Relaxed structures from a DFT study of CCH2OH adsorbed on Co(0001)

They can include metastable forms and reference structures, such as a clean host or a free molecule. Learned potentials proposed many of the starting structures, and made any amorphous part.

A slab (C2Co64H3O, net moment 102.4 μB), relaxed in rev-vdW-DF2 with the first 32 atoms held:
70
Lattice="9.913 0 0 -4.9565 8.5849 0 0 0 22.5" pbc="T T F"
Co 0 1.431 6
Co 2.478 1.431 6
Co 4.957 1.431 6
Co 7.435 1.431 6
Co -1.239 3.577 6
Co 1.239 3.577 6
Co 3.717 3.577 6
Co 6.196 3.577 6
Co -2.478 5.723 6
Co 0 5.723 6
Co 2.478 5.723 6
Co 4.957 5.723 6
Co -3.717 7.87 6
Co -1.239 7.87 6
Co 1.239 7.87 6
Co 3.717 7.87 6
Co 1.239 0.715 8.001
Co 3.717 0.715 8.001
Co 6.196 0.715 8.001
Co 8.674 0.715 8.001
Co 0 2.862 8.001
Co 2.478 2.862 8.001
Co 4.957 2.862 8.001
Co 7.435 2.862 8.001
Co -1.239 5.008 8.001
Co 1.239 5.008 8.001
Co 3.717 5.008 8.001
Co 6.196 5.008 8.001
Co -2.478 7.154 8.001
Co 0 7.154 8.001
Co 2.478 7.154 8.001
Co 4.957 7.154 8.001
Co 0.005 1.427 10.038
Co 2.483 1.439 10.034
Co 4.965 1.427 10.032
Co 7.439 1.432 10.039
Co -1.229 3.575 10.043
Co 3.716 3.568 10.043
Co 6.21 3.569 10.032
Co -2.473 5.72 10.039
Co 0.007 5.716 10.044
Co 2.486 5.721 10.04
Co 4.963 5.717 10.037
Co -3.708 7.866 10.036
Co -1.225 7.86 10.03
Co 1.24 7.866 10.042
Co 3.723 7.867 10.038
Co 1.246 3.574 10.051
Co 1.25 0.711 11.975
Co 3.689 0.687 12.001
Co 6.217 0.704 12.04
Co 8.668 0.713 11.98
Co 0.004 2.85 11.985
Co 2.47 2.864 12.002
Co 4.966 2.892 12.017
Co 7.456 2.868 11.981
Co -1.24 5.008 11.984
Co 1.25 5.009 11.985
Co 3.726 5.002 11.979
Co 6.197 5 11.974
Co 0.002 7.133 11.982
Co -2.471 7.159 11.977
Co 2.477 7.161 11.979
Co 4.961 7.153 11.977
C 4.925 1.422 13.188
H 2.862 1.118 14.659
C 4.787 1.471 14.683
H 5.144 0.509 15.105
O 3.454 1.761 15.1
H 5.419 2.274 15.099

A slab (C2Co64H3O, net moment 102.4 μB), relaxed in rev-vdW-DF2 with the first 32 atoms held:
70
Lattice="9.913 0 0 -4.9565 8.5849 0 0 0 22.5" pbc="T T F"
Co 0 1.431 6
Co 2.478 1.431 6
Co 4.957 1.431 6
Co 7.435 1.431 6
Co -1.239 3.577 6
Co 1.239 3.577 6
Co 3.717 3.577 6
Co 6.196 3.577 6
Co -2.478 5.723 6
Co 0 5.723 6
Co 2.478 5.723 6
Co 4.957 5.723 6
Co -3.717 7.87 6
Co -1.239 7.87 6
Co 1.239 7.87 6
Co 3.717 7.87 6
Co 1.239 0.715 8.001
Co 3.717 0.715 8.001
Co 6.196 0.715 8.001
Co 8.674 0.715 8.001
Co 0 2.862 8.001
Co 2.478 2.862 8.001
Co 4.957 2.862 8.001
Co 7.435 2.862 8.001
Co -1.239 5.008 8.001
Co 1.239 5.008 8.001
Co 3.717 5.008 8.001
Co 6.196 5.008 8.001
Co -2.478 7.154 8.001
Co 0 7.154 8.001
Co 2.478 7.154 8.001
Co 4.957 7.154 8.001
Co 0.007 1.426 10.04
Co 2.487 1.433 10.042
Co 4.96 1.425 10.033
Co 7.44 1.435 10.041
Co -1.232 3.574 10.049
Co 1.242 3.574 10.045
Co 3.715 3.57 10.031
Co 6.212 3.569 10.033
Co -2.473 5.721 10.039
Co 0.005 5.715 10.043
Co 2.485 5.72 10.039
Co 4.963 5.717 10.037
Co -3.709 7.867 10.038
Co -1.227 7.865 10.037
Co 1.238 7.862 10.034
Co 3.722 7.867 10.037
Co 1.254 0.713 11.98
Co 3.702 0.696 12.041
Co 6.222 0.698 12.015
Co 8.672 0.711 11.979
Co 0.005 2.852 11.985
Co 2.469 2.869 11.983
Co 4.96 2.9 12.003
Co 7.451 2.867 11.998
Co -1.242 5.01 11.985
Co 1.25 5.008 11.984
Co 3.727 4.998 11.979
Co 6.195 5.001 11.974
Co 0.004 7.132 11.981
Co -2.469 7.16 11.979
Co 2.479 7.158 11.976
Co 4.962 7.15 11.977
C 4.963 1.461 13.189
C 5.06 1.55 14.687
H 5.766 3.375 14.671
H 5.412 0.592 15.102
H 4.048 1.744 15.098
O 5.995 2.536 15.118

A slab (C2Co64H3O, net moment 102.4 μB), relaxed in rev-vdW-DF2 with the first 32 atoms held:
70
Lattice="9.913 0 0 -4.9565 8.5849 0 0 0 22.5" pbc="T T F"
Co 0 1.431 6
Co 2.478 1.431 6
Co 4.957 1.431 6
Co 7.435 1.431 6
Co -1.239 3.577 6
Co 1.239 3.577 6
Co 3.717 3.577 6
Co 6.196 3.577 6
Co -2.478 5.723 6
Co 0 5.723 6
Co 2.478 5.723 6
Co 4.957 5.723 6
Co -3.717 7.87 6
Co -1.239 7.87 6
Co 1.239 7.87 6
Co 3.717 7.87 6
Co 1.239 0.715 8.001
Co 3.717 0.715 8.001
Co 6.196 0.715 8.001
Co 8.674 0.715 8.001
Co 0 2.862 8.001
Co 2.478 2.862 8.001
Co 4.957 2.862 8.001
Co 7.435 2.862 8.001
Co -1.239 5.008 8.001
Co 1.239 5.008 8.001
Co 3.717 5.008 8.001
Co 6.196 5.008 8.001
Co -2.478 7.154 8.001
Co 0 7.154 8.001
Co 2.478 7.154 8.001
Co 4.957 7.154 8.001
Co 0.006 1.429 10.037
Co 2.487 1.428 10.038
Co 4.971 1.424 10.041
Co 7.433 1.421 10.034
Co -1.231 3.582 10.031
Co 1.246 3.573 10.039
Co 3.724 3.583 10.034
Co 6.201 3.577 10.032
Co -2.469 5.714 10.04
Co 0.009 5.723 10.044
Co 2.481 5.723 10.045
Co 4.958 5.715 10.039
Co -3.711 7.864 10.038
Co -1.234 7.867 10.04
Co 1.245 7.865 10.049
Co 3.725 7.865 10.039
Co 1.242 0.713 11.977
Co 3.723 0.719 11.977
Co 6.202 0.699 11.999
Co 8.677 0.721 11.976
Co 4.935 2.843 12.018
Co 7.471 2.845 12
Co -0.004 2.858 11.979
Co 2.49 2.86 11.976
Co -1.218 5.013 11.982
Co 1.244 4.999 11.985
Co 3.706 5.015 11.983
Co 6.202 5.031 12.041
Co -2.479 7.143 11.978
Co 4.965 7.143 11.981
Co -0.001 7.155 11.985
Co 2.491 7.155 11.986
C 6.221 3.558 13.189
H 7.466 1.896 14.657
C 6.248 3.427 14.686
O 6.631 2.122 15.114
H 5.243 3.604 15.104
H 6.925 4.203 15.099

A slab (C2Co64H3O, net moment 102.4 μB), relaxed in rev-vdW-DF2 with the first 32 atoms held:
70
Lattice="9.913 0 0 -4.9565 8.5849 0 0 0 22.5" pbc="T T F"
Co 0 1.431 6
Co 2.478 1.431 6
Co 4.957 1.431 6
Co 7.435 1.431 6
Co -1.239 3.577 6
Co 1.239 3.577 6
Co 3.717 3.577 6
Co 6.196 3.577 6
Co -2.478 5.723 6
Co 0 5.723 6
Co 2.478 5.723 6
Co 4.957 5.723 6
Co -3.717 7.87 6
Co -1.239 7.87 6
Co 1.239 7.87 6
Co 3.717 7.87 6
Co 1.239 0.715 8.001
Co 3.717 0.715 8.001
Co 6.196 0.715 8.001
Co 8.674 0.715 8.001
Co 0 2.862 8.001
Co 2.478 2.862 8.001
Co 4.957 2.862 8.001
Co 7.435 2.862 8.001
Co -1.239 5.008 8.001
Co 1.239 5.008 8.001
Co 3.717 5.008 8.001
Co 6.196 5.008 8.001
Co -2.478 7.154 8.001
Co 0 7.154 8.001
Co 2.478 7.154 8.001
Co 4.957 7.154 8.001
Co 0.007 1.425 10.036
Co 2.484 1.428 10.039
Co 4.963 1.423 10.043
Co 7.441 1.429 10.039
Co -1.234 3.574 10.038
Co 1.248 3.574 10.037
Co 3.731 3.569 10.032
Co 6.196 3.573 10.039
Co -2.475 5.724 10.042
Co 0.005 5.718 10.04
Co 2.485 5.729 10.042
Co 4.965 5.718 10.033
Co -3.702 7.862 10.029
Co -1.229 7.867 10.044
Co 3.713 7.862 10.034
Co 1.245 7.866 10.05
Co 1.238 0.707 11.977
Co 3.716 0.716 11.984
Co 6.207 0.717 11.986
Co 8.683 0.708 11.976
Co 4.961 2.84 11.981
Co 0.003 2.858 11.977
Co 2.486 2.864 11.974
Co 7.434 2.869 11.98
Co -1.247 5.005 11.979
Co 1.249 5.004 11.979
Co 3.696 4.984 12.016
Co 6.215 4.996 12.042
Co 0.004 7.144 11.985
Co -2.46 7.162 11.982
Co 2.472 7.159 12.001
Co 4.967 7.193 12.001
C 4.946 5.757 13.189
H 4.09 7.667 14.643
C 4.827 5.855 14.684
H 4.486 4.894 15.104
H 5.829 6.07 15.108
O 3.869 6.828 15.095

A slab (C2Co64H3O, net moment 102.6 μB), relaxed in rev-vdW-DF2 with the first 32 atoms held:
70
Lattice="9.913 0 0 -4.9565 8.5849 0 0 0 22.5" pbc="T T F"
Co 0 1.431 6
Co 2.478 1.431 6
Co 4.957 1.431 6
Co 7.435 1.431 6
Co -1.239 3.577 6
Co 1.239 3.577 6
Co 3.717 3.577 6
Co 6.196 3.577 6
Co -2.478 5.723 6
Co 0 5.723 6
Co 2.478 5.723 6
Co 4.957 5.723 6
Co -3.717 7.87 6
Co -1.239 7.87 6
Co 1.239 7.87 6
Co 3.717 7.87 6
Co 1.239 0.715 8.001
Co 3.717 0.715 8.001
Co 6.196 0.715 8.001
Co 8.674 0.715 8.001
Co 0 2.862 8.001
Co 2.478 2.862 8.001
Co 4.957 2.862 8.001
Co 7.435 2.862 8.001
Co -1.239 5.008 8.001
Co 1.239 5.008 8.001
Co 3.717 5.008 8.001
Co 6.196 5.008 8.001
Co -2.478 7.154 8.001
Co 0 7.154 8.001
Co 2.478 7.154 8.001
Co 4.957 7.154 8.001
Co 0.007 1.418 10.012
Co 2.484 1.425 10.033
Co 4.963 1.427 10.04
Co 7.44 1.427 10.035
Co -1.238 3.575 10.047
Co 1.246 3.577 10.05
Co 3.726 3.573 10.034
Co 6.201 3.572 10.037
Co -2.477 5.722 10.023
Co 2.488 5.72 10.024
Co 4.962 5.719 10.046
Co -3.712 7.864 10.045
Co -1.234 7.867 10.031
Co 1.247 7.867 10.033
Co 3.722 7.864 10.043
Co 0.007 5.718 10.05
Co 1.237 0.725 11.977
Co 3.717 0.713 11.974
Co 6.202 0.713 11.975
Co 8.684 0.723 11.97
Co 0.003 2.852 12.024
Co 2.492 2.853 11.981
Co 4.959 2.861 11.976
Co 7.429 2.854 11.994
Co -1.227 5.007 12.045
Co 3.707 5.003 11.978
Co 6.211 5.005 11.977
Co -2.467 7.144 11.976
Co 2.473 7.142 11.977
Co 0.004 7.167 11.976
Co 4.96 7.152 11.987
Co 1.233 5.01 12.068
C 0.01 4.244 13.262
H -0.658 2.28 14.703
C -0.074 4.146 14.754
O -0.923 3.087 15.189
H 0.952 4.035 15.162
H -0.499 5.073 15.174
